Relaxed surfaces of IrNi2Pt2AgAu (Cmmm)

Miller indices refer to the conventional cell with roughly a = 3.9 Å, b = 26.5 Å, c = 3.9 Å. A slab's termination, or an adsorbate's site, needn't be the most stable one. Unless it was free, the lattice is the bulk crystal's, which may come from another functional.

A (010) slab (2 Ag, 2 Au, 2 Ir, 4 Ni and 4 Pt atoms), relaxed in RPBE:
14
Lattice="3.9315 0 0 0 3.9371 0 0 0 25.7396" pbc="T T F"
Ag 0 1.969 7.131
Au 1.966 0 7.275
Pt 0 0 9.4
Pt 1.966 1.969 9.399
Ni 1.966 0 11.168
Ni 0 1.969 11.173
Ir 0 0 12.87
Ir 1.966 1.969 12.87
Ni 1.966 0 14.571
Ni 0 1.969 14.566
Pt 0 0 16.34
Pt 1.966 1.969 16.34
Au 1.966 0 18.465
Ag 0 1.969 18.609

A (010) slab with O added as an adsorbate (8 Ag, 8 Au, 8 Ir, 16 Ni, 1 O and 16 Pt atoms), relaxed in RPBE with the first 32 atoms held:
57
Lattice="0 7.8742 0 -7.863 -3.9371 0 0 0 25.7396" pbc="T T F"
Ag -3.932 -1.969 5.881
Ag -3.932 1.969 5.881
Ag 0 1.969 5.881
Ag 0 5.906 5.881
Au -5.897 0 6.025
Au -1.966 0 6.025
Au -5.897 3.937 6.025
Au -1.966 3.937 6.025
Pt -5.897 -1.969 8.149
Pt -3.932 0 8.15
Pt 0 0 8.15
Pt -5.897 1.969 8.149
Pt -1.966 1.969 8.149
Pt -3.932 3.937 8.15
Pt 0 3.937 8.15
Pt -1.966 5.906 8.149
Ni -3.932 -1.969 9.923
Ni -5.897 0 9.918
Ni -1.966 0 9.918
Ni -3.932 1.969 9.923
Ni 0 1.969 9.923
Ni -5.897 3.937 9.918
Ni -1.966 3.937 9.918
Ni 0 5.906 9.923
Ir -5.897 -1.969 11.62
Ir -3.932 0 11.62
Ir 0 0 11.62
Ir -5.897 1.969 11.62
Ir -1.966 1.969 11.62
Ir -3.932 3.937 11.62
Ir 0 3.937 11.62
Ir -1.966 5.906 11.62
Ni -3.952 -1.968 13.304
Ni -5.897 0 13.321
Ni -1.966 0.045 13.321
Ni -7.843 1.969 13.304
Ni -3.912 1.969 13.33
Ni -0.019 1.969 13.33
Ni -5.897 3.937 13.321
Ni -1.966 3.892 13.322
Pt -1.966 5.906 14.997
Pt -5.896 -1.969 15.111
Pt -3.928 -0.004 15.075
Pt -5.899 1.968 15.111
Pt -3.928 3.941 15.075
Pt -0.003 3.941 15.075
Pt -0.004 7.87 15.075
Pt -1.966 1.97 15.243
Au -5.898 0 17.195
Au -1.966 -0.039 17.223
Au -5.897 3.937 17.195
Au -1.966 3.975 17.224
Ag -7.857 -1.969 17.39
Ag -4.027 -1.968 17.419
Ag -7.768 1.969 17.419
Ag -3.938 1.968 17.39
O -1.966 5.895 18.427

A (010) slab with O2H added as an adsorbate (8 Ag, 8 Au, 1 H, 8 Ir, 16 Ni, 2 O and 16 Pt atoms), relaxed in RPBE with the first 32 atoms held:
59
Lattice="0 7.8742 0 -7.863 -3.9371 0 0 0 25.7396" pbc="T T F"
Ag -3.932 -1.969 5.881
Ag -3.932 1.969 5.881
Ag 0 1.969 5.881
Ag 0 5.906 5.881
Au -5.897 0 6.025
Au -1.966 0 6.025
Au -5.897 3.937 6.025
Au -1.966 3.937 6.025
Pt -5.897 -1.969 8.149
Pt -3.932 0 8.15
Pt 0 0 8.15
Pt -5.897 1.969 8.149
Pt -1.966 1.969 8.149
Pt -3.932 3.937 8.15
Pt 0 3.937 8.15
Pt -1.966 5.906 8.149
Ni -3.932 -1.969 9.923
Ni -5.897 0 9.918
Ni -1.966 0 9.918
Ni -3.932 1.969 9.923
Ni 0 1.969 9.923
Ni -5.897 3.937 9.918
Ni -1.966 3.937 9.918
Ni 0 5.906 9.923
Ir -5.897 -1.969 11.62
Ir -3.932 0 11.62
Ir 0 0 11.62
Ir -5.897 1.969 11.62
Ir -1.966 1.969 11.62
Ir -3.932 3.937 11.62
Ir 0 3.937 11.62
Ir -1.966 5.906 11.62
Ni -3.932 -1.964 13.315
Ni -5.894 0.004 13.323
Ni -1.964 -0.003 13.318
Ni -7.861 1.967 13.316
Ni -3.931 1.963 13.322
Ni -0.007 1.975 13.318
Ni -5.895 3.935 13.319
Ni -1.962 3.925 13.32
Pt -5.901 -1.961 15.077
Pt -3.916 -0.003 15.102
Pt -1.963 1.942 15.113
Pt -5.903 1.969 15.099
Pt -3.923 3.935 15.074
Pt -0.007 3.945 15.094
Pt -1.959 5.909 15.086
Pt -0.005 7.868 15.088
Au -5.876 0 17.204
Au -1.977 3.924 17.187
Au -5.907 3.965 17.176
Au -2.016 0.074 17.258
Ag -3.939 5.892 17.337
Ag -7.844 -1.93 17.359
Ag -7.837 1.943 17.416
Ag -3.981 2.017 17.379
O -1.339 6.955 19.123
O -0.569 -0.03 20.006
H -1.266 0.219 20.644

A (010) slab with O2H added as an adsorbate (8 Ag, 8 Au, 1 H, 8 Ir, 16 Ni, 2 O and 16 Pt atoms), relaxed in RPBE with the first 32 atoms held:
59
Lattice="0 7.8742 0 -7.863 -3.9371 0 0 0 25.7396" pbc="T T F"
Ag -3.932 -1.969 5.881
Ag -3.932 1.969 5.881
Ag 0 1.969 5.881
Ag 0 5.906 5.881
Au -5.897 0 6.025
Au -1.966 0 6.025
Au -5.897 3.937 6.025
Au -1.966 3.937 6.025
Pt -5.897 -1.969 8.149
Pt -3.932 0 8.15
Pt 0 0 8.15
Pt -5.897 1.969 8.149
Pt -1.966 1.969 8.149
Pt -3.932 3.937 8.15
Pt 0 3.937 8.15
Pt -1.966 5.906 8.149
Ni -3.932 -1.969 9.923
Ni -5.897 0 9.918
Ni -1.966 0 9.918
Ni -3.932 1.969 9.923
Ni 0 1.969 9.923
Ni -5.897 3.937 9.918
Ni -1.966 3.937 9.918
Ni 0 5.906 9.923
Ir -5.897 -1.969 11.62
Ir -3.932 0 11.62
Ir 0 0 11.62
Ir -5.897 1.969 11.62
Ir -1.966 1.969 11.62
Ir -3.932 3.937 11.62
Ir 0 3.937 11.62
Ir -1.966 5.906 11.62
Ni -7.862 -1.972 13.322
Ni -5.9 0.001 13.318
Ni -1.965 -0.006 13.317
Ni -7.861 1.972 13.316
Ni -3.93 1.974 13.319
Ni -5.899 3.941 13.322
Ni -1.968 3.924 13.321
Ni -3.933 5.904 13.314
Pt -5.892 -1.965 15.095
Pt -3.931 -0.004 15.083
Pt -1.967 1.936 15.103
Pt -5.9 1.977 15.087
Pt -3.925 3.944 15.089
Pt -0.005 3.938 15.081
Pt -1.967 5.911 15.088
Pt -0.011 7.867 15.105
Au -5.875 0.022 17.188
Au -1.949 0.105 17.242
Au -1.957 3.913 17.172
Au -5.914 3.957 17.202
Ag -7.813 -1.917 17.38
Ag -7.853 1.959 17.376
Ag -3.969 2.022 17.365
Ag -3.932 5.888 17.402
O -2.555 -0.765 19.167
O -1.403 6.388 19.748
H -1.827 5.541 19.99
